Relaxed point defects in CoHf (Pm-3m)

Each is one defect in a periodic cell, named by the atoms that it adds and removes. Nearby atoms may have rearranged, and its site needn't be the most stable one. Unless it was free, the lattice is the bulk crystal's, which may come from another functional.

One Hf vacancy (Co27Hf26, net moment 25.7 μB), relaxed in r2SCAN:
53
Lattice="9.5071 0 0 0 9.5071 0 0 0 9.5071" pbc="T T T"
Co 3.16 0.007 0.007
Co 6.317 0.029 0.028
Co 0.007 3.16 0.007
Co 6.329 3.157 0.019
Co 0.028 6.317 0.028
Co 3.157 6.33 0.019
Co 6.331 6.331 0.006
Co 1.57 1.57 1.569
Hf 4.56 1.644 1.644
Hf 7.971 1.582 1.582
Hf 1.644 4.561 1.644
Hf 4.753 4.754 1.594
Hf 7.943 4.752 1.584
Hf 4.752 7.943 1.584
Hf 7.924 7.924 1.586
Hf 1.582 7.971 1.582
Co 0.007 0.007 3.16
Co 6.329 0.02 3.157
Co 6.361 3.158 3.158
Co 9.457 3.18 3.179
Co 0.019 6.33 3.157
Co 6.338 6.338 3.168
Co 3.158 6.361 3.158
Co 3.18 9.457 3.179
Hf 1.644 1.644 4.56
Hf 4.709 4.709 4.709
Hf 7.928 7.929 4.746
Hf 4.753 1.595 4.753
Hf 7.943 1.585 4.752
Hf 1.595 4.754 4.753
Hf 7.914 4.753 4.753
Hf 1.584 7.943 4.752
Hf 4.753 7.914 4.753
Co 0.028 0.029 6.317
Co 3.157 0.02 6.329
Co 6.331 0.007 6.331
Co 0.019 3.157 6.329
Co 6.338 3.169 6.338
Co 0.007 6.331 6.331
Co 3.168 6.338 6.338
Co 6.328 6.328 6.328
Co 3.158 3.158 6.361
Hf 4.752 1.585 7.942
Hf 7.924 1.586 7.924
Hf 7.928 4.747 7.928
Hf 1.584 4.752 7.942
Hf 4.753 4.753 7.913
Hf 1.586 7.924 7.924
Hf 4.746 7.929 7.928
Hf 7.928 7.928 7.928
Hf 1.582 1.582 7.971
Co 3.18 3.18 9.457
Co 9.5 9.501 9.5

One Co vacancy (Co26Hf27, net moment 23.9 μB), relaxed in r2SCAN:
53
Lattice="9.5071 0 0 0 9.5071 0 0 0 9.5071" pbc="T T T"
Co 3.203 0 0
Co 6.304 0 0
Co 0 3.203 0
Co 3.167 3.167 0
Co 6.34 3.167 0
Co 0 6.304 0
Co 3.167 6.34 0
Co 6.34 6.34 0
Hf 1.558 1.558 1.558
Hf 4.754 1.586 1.586
Hf 7.949 1.558 1.558
Hf 1.586 4.754 1.586
Hf 4.754 4.754 1.583
Hf 7.921 4.754 1.586
Hf 1.558 7.949 1.558
Hf 4.754 7.921 1.586
Hf 7.949 7.949 1.558
Co 0 0 3.203
Co 3.167 0 3.167
Co 6.34 0 3.167
Co 0 3.167 3.167
Co 3.158 3.158 3.158
Co 6.349 3.158 3.158
Co 0 6.34 3.167
Co 3.158 6.349 3.158
Co 6.349 6.349 3.158
Hf 1.586 1.586 4.754
Hf 4.754 1.583 4.754
Hf 7.921 1.586 4.754
Hf 1.583 4.754 4.754
Hf 4.754 4.754 4.754
Hf 7.924 4.754 4.754
Hf 1.586 7.921 4.754
Hf 4.754 7.924 4.754
Hf 7.921 7.921 4.754
Co 0 0 6.304
Co 3.167 0 6.34
Co 6.34 0 6.34
Co 0 3.167 6.34
Co 3.158 3.158 6.349
Co 6.349 3.158 6.349
Co 0 6.34 6.34
Co 3.158 6.349 6.349
Co 6.349 6.349 6.349
Hf 1.558 1.558 7.949
Hf 4.754 1.586 7.921
Hf 7.949 1.558 7.949
Hf 1.586 4.754 7.921
Hf 4.754 4.754 7.924
Hf 7.921 4.754 7.921
Hf 1.558 7.949 7.949
Hf 4.754 7.921 7.921
Hf 7.949 7.949 7.949
